Relaxed structures from a DFT study of As on Si's site next to Zn on Si's site in Si (Fd-3m)

They can include metastable forms, forms that only their symmetry keeps from distorting, and reference structures, such as a clean host or a free molecule. Many lattices were held, and may come from another functional. Learned potentials proposed many of the starting structures, and made any amorphous part.

A supercell with the defect (1 As, 214 Si and 1 Zn atoms, charge +1, net moment 2 μB), relaxed in HSE06:
216
Lattice="16.3327 0 0 0 0 16.3327 0 -16.3327 0" pbc="T T T"
Si 11.567 -15.655 0.683
Si 0.685 -15.648 0.684
Si 6.135 -15.647 0.691
Si 3.409 -12.924 0.688
Si 8.852 -12.93 0.685
Si 14.296 -12.932 0.678
Si 0.686 -10.198 0.691
Si 6.127 -10.206 0.685
Si 11.573 -10.21 0.68
Si 3.403 -7.481 0.685
Si 8.848 -7.484 0.681
Si 14.292 -7.487 0.678
Si 0.678 -4.766 0.683
Si 6.123 -4.76 0.679
Si 11.569 -4.764 0.678
Si 3.401 -2.037 0.678
Si 8.846 -2.041 0.678
Si 14.292 -2.041 0.681
Si 4.768 -14.289 2.047
Si 10.209 -14.289 2.045
Si 15.652 -14.291 2.044
Si 2.044 -11.565 2.047
Si 7.488 -11.569 2.045
Si 12.931 -11.571 2.042
Si 4.764 -8.845 2.045
Si 10.208 -8.849 2.042
Si 15.651 -8.844 2.046
Si 2.043 -6.124 2.045
Si 7.484 -6.124 2.042
Si 12.93 -6.127 2.038
Si 4.762 -3.402 2.041
Si 10.206 -3.403 2.038
Si 15.653 -3.403 2.041
Si 2.042 -0.68 2.044
Si 7.489 -0.681 2.046
Si 12.93 -0.68 2.041
Si 3.403 -15.651 3.404
Si 8.846 -15.653 3.402
Si 14.29 -15.653 3.401
Si 0.682 -12.93 3.404
Si 6.126 -12.928 3.408
Si 11.572 -12.932 3.404
Si 3.405 -10.207 3.408
Si 8.847 -10.209 3.404
Si 14.293 -10.213 3.402
Si 0.68 -7.487 3.402
Si 6.124 -7.486 3.404
Si 11.568 -7.489 3.4
Si 3.401 -4.761 3.403
Si 8.844 -4.764 3.4
Si 14.29 -4.766 3.397
Si 0.68 -2.043 3.401
Si 6.12 -2.04 3.402
Si 11.567 -2.043 3.397
Si 2.043 -14.29 4.765
Si 7.488 -14.289 4.764
Si 12.931 -14.295 4.764
Si 4.766 -11.567 4.768
Si 10.208 -11.571 4.763
Si 15.654 -11.575 4.769
Si 12.929 -8.853 4.761
Si 2.044 -8.845 4.765
Si 7.485 -8.848 4.765
Si 4.762 -6.124 4.763
Si 10.205 -6.128 4.762
Si 15.648 -6.13 4.756
Si 2.039 -3.402 4.764
Si 7.48 -3.404 4.761
Si 12.923 -3.41 4.752
Si 4.758 -0.679 4.77
Si 10.203 -0.685 4.756
Si 15.65 -0.683 4.759
Si 0.678 -15.655 6.119
Si 6.126 -15.653 6.124
Si 11.556 -15.652 6.112
Si 3.401 -12.932 6.13
Si 8.847 -12.93 6.125
Si 14.291 -12.938 6.132
Si 0.68 -10.207 6.124
Si 6.124 -10.209 6.128
Si 11.567 -10.212 6.124
Si 3.403 -7.486 6.125
Si 8.844 -7.489 6.124
Si 14.289 -7.49 6.119
Si 0.681 -4.777 6.112
Si 6.121 -4.766 6.124
Si 11.565 -4.768 6.12
Si 3.395 -2.042 6.132
Si 8.843 -2.044 6.119
Si 14.284 -2.05 6.108
Si 4.768 -14.288 7.485
Si 10.207 -14.294 7.484
Si 15.664 -14.301 7.495
Si 2.045 -11.565 7.486
Si 7.487 -11.57 7.485
Si 12.932 -11.571 7.488
Si 10.206 -8.851 7.484
Si 4.764 -8.847 7.485
Si 15.651 -8.848 7.483
Si 2.039 -6.126 7.484
Si 7.482 -6.127 7.484
Si 12.922 -6.136 7.477
Si 4.761 -3.401 7.488
Si 10.197 -3.411 7.477
Si 15.63 -3.432 7.459
Si 2.032 -0.669 7.495
Si 7.485 -0.682 7.483
Si 12.901 -0.703 7.458
Si 8.844 -15.653 8.844
Si 14.242 -15.662 8.802
Si 11.572 -12.936 8.844
Si 8.846 -10.211 8.846
Si 14.29 -10.206 8.847
Si 0.68 -7.489 8.844
Si 6.122 -7.487 8.846
Si 11.564 -7.492 8.843
Si 3.398 -4.761 8.844
Si 8.842 -4.769 8.844
Si 14.283 -4.783 8.839
Si 0.671 -2.091 8.802
Si 11.55 -2.05 8.839
Si 6.128 -2.043 8.846
Si 3.405 -15.651 8.857
Si 0.683 -12.929 8.858
Si 6.125 -12.93 8.85
Si 3.403 -10.208 8.851
Si 7.488 -14.29 10.208
Si 12.932 -14.298 10.218
Si 2.107 -14.227 10.197
Si 10.211 -11.571 10.208
Si 15.656 -11.561 10.211
Si 4.787 -11.545 10.208
Si 2.043 -8.845 10.208
Si 7.49 -8.842 10.206
Si 12.929 -8.846 10.208
Si 4.762 -6.122 10.208
Si 10.199 -6.134 10.202
Si 15.648 -6.131 10.205
Si 2.035 -3.401 10.218
Si 7.487 -3.404 10.207
Si 12.896 -3.437 10.186
Si 4.773 -0.678 10.211
Si 10.202 -0.685 10.205
As 15.616 -0.717 10.186
Si 11.558 -15.654 11.566
Zn 0.695 -15.638 11.586
Si 6.13 -15.649 11.572
Si 3.432 -12.901 11.58
Si 8.848 -12.928 11.57
Si 14.29 -12.92 11.566
Si 0.684 -10.203 11.572
Si 6.138 -10.195 11.575
Si 11.565 -10.203 11.566
Si 3.405 -7.485 11.57
Si 8.845 -7.488 11.568
Si 14.289 -7.488 11.57
Si 0.679 -4.775 11.566
Si 6.13 -4.767 11.566
Si 11.551 -4.782 11.571
Si 14.233 -2.099 11.566
Si 3.413 -2.043 11.566
Si 8.845 -2.044 11.57
Si 4.781 -14.282 12.936
Si 10.206 -14.29 12.933
Si 2.051 -11.552 12.936
Si 7.493 -11.564 12.933
Si 12.922 -11.559 12.934
Si 4.769 -8.84 12.933
Si 10.208 -8.844 12.933
Si 15.653 -8.844 12.931
Si 2.043 -6.127 12.933
Si 7.489 -6.125 12.933
Si 12.93 -6.126 12.929
Si 4.774 -3.41 12.934
Si 10.207 -3.403 12.929
Si 15.663 -3.403 12.922
Si 7.489 -0.68 12.931
Si 12.93 -0.67 12.922
Si 15.629 -14.221 12.989
Si 2.113 -0.704 12.989
Si 8.847 -15.652 14.293
Si 14.295 -15.65 14.291
Si 3.429 -15.64 14.311
Si 0.692 -12.904 14.311
Si 6.136 -12.924 14.298
Si 11.571 -12.931 14.29
Si 3.409 -10.198 14.298
Si 8.852 -10.206 14.294
Si 14.296 -10.208 14.29
Si 0.681 -7.486 14.293
Si 6.127 -7.481 14.294
Si 11.571 -7.486 14.292
Si 3.402 -4.762 14.29
Si 8.846 -4.762 14.292
Si 14.289 -4.762 14.288
Si 0.683 -2.037 14.29
Si 6.125 -2.037 14.29
Si 11.57 -2.043 14.288
Si 2.049 -14.284 15.662
Si 7.492 -14.289 15.657
Si 12.925 -14.289 15.657
Si 4.768 -11.565 15.655
Si 10.21 -11.568 15.656
Si 15.655 -11.551 15.67
Si 2.044 -8.841 15.658
Si 7.488 -8.845 15.655
Si 12.932 -8.847 15.652
Si 4.764 -6.123 15.656
Si 10.209 -6.124 15.651
Si 15.653 -6.123 15.65
Si 2.044 -3.407 15.657
Si 7.486 -3.401 15.652
Si 12.933 -3.4 15.65
Si 4.783 -0.678 15.67
Si 10.21 -0.679 15.65
Si 15.658 -0.675 15.655

A supercell with the defect (1 As, 214 Si and 1 Zn atoms, charge +1), relaxed in HSE06:
216
Lattice="16.3327 0 0 0 0 16.3327 0 -16.3327 0" pbc="T T T"
Si 0.682 -15.651 0.694
Si 11.558 -15.661 0.692
Si 6.133 -15.643 0.691
Si 3.418 -12.915 0.702
Si 8.852 -12.931 0.676
Si 14.296 -12.934 0.683
Si 0.69 -10.201 0.689
Si 6.128 -10.204 0.679
Si 11.573 -10.212 0.675
Si 3.402 -7.481 0.677
Si 8.846 -7.487 0.677
Si 14.291 -7.492 0.674
Si 0.673 -4.776 0.694
Si 6.121 -4.76 0.676
Si 11.564 -4.769 0.678
Si 14.277 -2.055 0.703
Si 3.4 -2.038 0.684
Si 8.841 -2.041 0.674
Si 10.205 -14.29 2.045
Si 7.492 -11.566 2.039
Si 12.93 -11.57 2.044
Si 4.767 -8.841 2.039
Si 10.209 -8.849 2.041
Si 15.652 -8.845 2.044
Si 2.043 -6.128 2.046
Si 7.483 -6.124 2.041
Si 12.927 -6.132 2.037
Si 4.764 -3.403 2.045
Si 10.201 -3.405 2.037
Si 7.488 -0.681 2.045
Si 4.775 -14.285 2.055
Si 15.652 -14.29 2.052
Si 2.048 -11.558 2.055
Si 15.647 -3.414 2.054
Si 2.043 -0.681 2.052
Si 12.919 -0.685 2.054
Si 8.848 -15.651 3.399
Si 14.287 -15.654 3.403
Si 3.407 -15.649 3.405
Si 0.683 -12.926 3.405
Si 6.137 -12.922 3.406
Si 11.569 -12.932 3.401
Si 3.41 -10.195 3.406
Si 8.85 -10.208 3.401
Si 14.292 -10.211 3.402
Si 0.681 -7.485 3.398
Si 6.125 -7.483 3.402
Si 11.569 -7.49 3.4
Si 3.402 -4.763 3.402
Si 8.842 -4.764 3.4
Si 14.284 -4.777 3.403
Si 0.679 -2.046 3.403
Si 6.122 -2.04 3.402
Si 11.555 -2.048 3.403
Si 2.047 -14.285 4.764
Si 7.5 -14.286 4.761
Si 12.929 -14.292 4.765
Si 4.774 -11.558 4.761
Si 10.211 -11.57 4.765
Si 15.655 -11.569 4.769
Si 12.931 -8.851 4.766
Si 2.046 -8.832 4.76
Si 7.487 -8.845 4.763
Si 4.763 -6.121 4.766
Si 10.205 -6.128 4.763
Si 15.647 -6.136 4.761
Si 2.04 -3.403 4.765
Si 7.481 -3.402 4.766
Si 12.917 -3.416 4.755
Si 4.764 -0.677 4.769
Si 10.196 -0.685 4.761
Si 15.649 -0.683 4.759
Si 0.68 -15.652 6.111
Si 11.555 -15.651 6.111
Si 6.14 -15.648 6.11
Si 3.413 -12.919 6.113
Si 8.854 -12.928 6.127
Si 14.292 -12.936 6.127
Si 0.685 -10.191 6.109
Si 6.13 -10.202 6.127
Si 11.571 -10.211 6.125
Si 3.405 -7.479 6.127
Si 8.846 -7.486 6.124
Si 14.29 -7.493 6.127
Si 0.681 -4.777 6.111
Si 6.121 -4.761 6.126
Si 11.563 -4.769 6.125
Si 14.281 -2.052 6.101
Si 3.396 -2.039 6.128
Si 8.839 -2.042 6.127
Si 4.786 -14.282 7.459
Si 10.211 -14.294 7.489
Si 15.674 -14.29 7.489
Si 7.492 -11.566 7.487
Si 12.938 -11.574 7.491
Si 2.05 -11.544 7.457
Si 15.656 -8.853 7.489
Si 4.766 -8.839 7.487
Si 10.209 -8.849 7.487
Si 2.038 -6.121 7.489
Si 7.483 -6.123 7.487
Si 12.923 -6.135 7.483
Si 4.758 -3.394 7.492
Si 10.197 -3.409 7.484
Si 15.629 -3.428 7.455
Si 2.041 -0.658 7.49
Si 7.479 -0.676 7.489
Si 12.904 -0.703 7.454
Si 8.844 -15.651 8.848
Si 14.252 -15.661 8.787
Si 3.421 -15.612 8.816
Si 0.719 -12.908 8.812
Si 6.128 -12.924 8.842
Si 11.582 -12.939 8.848
Si 3.409 -10.204 8.841
Si 8.853 -10.208 8.847
Si 0.681 -7.489 8.847
Si 6.124 -7.479 8.847
Si 11.568 -7.493 8.848
Si 8.839 -4.764 8.848
Si 14.285 -4.778 8.841
Si 3.393 -4.75 8.849
Si 0.67 -2.08 8.789
Si 11.555 -2.047 8.841
Si 14.3 -10.218 8.852
Si 6.113 -2.031 8.853
Si 7.483 -14.287 10.206
Si 12.945 -14.312 10.218
Si 2.08 -14.245 10.171
Si 10.215 -11.577 10.209
Si 15.681 -11.584 10.204
Si 4.786 -11.546 10.207
Si 12.937 -8.854 10.209
Si 2.045 -8.849 10.206
Si 7.493 -8.839 10.207
Si 4.755 -6.116 10.21
Si 10.203 -6.129 10.206
Si 15.649 -6.13 10.206
Si 2.019 -3.386 10.219
Si 7.477 -3.395 10.209
Si 12.902 -3.43 10.192
Si 4.746 -0.651 10.206
Si 10.202 -0.684 10.206
As 15.619 -0.711 10.188
Zn 0.74 -15.602 11.511
Si 3.424 -12.909 11.538
Si 11.563 -15.659 11.569
Si 6.121 -15.643 11.57
Si 14.358 -12.986 11.56
Si 8.847 -12.931 11.568
Si 0.689 -10.211 11.57
Si 6.139 -10.194 11.565
Si 11.588 -10.227 11.564
Si 3.401 -7.485 11.568
Si 8.849 -7.484 11.566
Si 14.292 -7.49 11.57
Si 0.673 -4.769 11.569
Si 11.556 -4.777 11.571
Si 6.105 -4.744 11.565
Si 14.244 -2.089 11.566
Si 3.346 -1.974 11.563
Si 8.842 -2.041 11.57
Si 4.758 -14.277 12.923
Si 10.206 -14.293 12.93
Si 2.057 -11.572 12.922
Si 7.486 -11.567 12.928
Si 12.962 -11.601 12.933
Si 10.216 -8.856 12.931
Si 4.766 -8.845 12.928
Si 15.659 -8.849 12.926
Si 2.04 -6.126 12.93
Si 7.477 -6.116 12.931
Si 12.929 -6.128 12.929
Si 4.73 -3.37 12.933
Si 10.204 -3.404 12.928
Si 15.656 -3.404 12.931
Si 7.483 -0.674 12.927
Si 12.928 -0.677 12.93
Si 15.654 -14.302 13.06
Si 2.022 -0.675 13.061
Si 8.845 -15.652 14.291
Si 14.277 -15.672 14.331
Si 3.416 -15.629 14.318
Si 0.708 -12.918 14.317
Si 6.124 -12.929 14.289
Si 11.578 -12.942 14.287
Si 3.405 -10.207 14.29
Si 8.85 -10.211 14.288
Si 14.306 -10.218 14.285
Si 0.68 -7.487 14.291
Si 6.122 -7.482 14.288
Si 11.571 -7.491 14.288
Si 3.391 -4.755 14.288
Si 8.842 -4.761 14.288
Si 14.285 -4.765 14.29
Si 0.663 -2.059 14.333
Si 6.114 -2.027 14.286
Si 11.568 -2.047 14.29
Si 10.213 -11.571 15.649
Si 12.933 -8.855 15.647
Si 4.762 -6.12 15.65
Si 10.205 -6.128 15.649
Si 15.651 -6.126 15.65
Si 7.478 -3.4 15.648
Si 10.206 -0.681 15.65
Si 2.056 -14.279 15.693
Si 7.487 -14.288 15.651
Si 12.914 -14.294 15.679
Si 4.768 -11.564 15.653
Si 15.657 -11.559 15.674
Si 2.045 -8.845 15.651
Si 7.488 -8.845 15.65
Si 2.039 -3.421 15.681
Si 12.927 -3.406 15.656
Si 4.775 -0.675 15.675
Si 15.64 -0.694 15.695
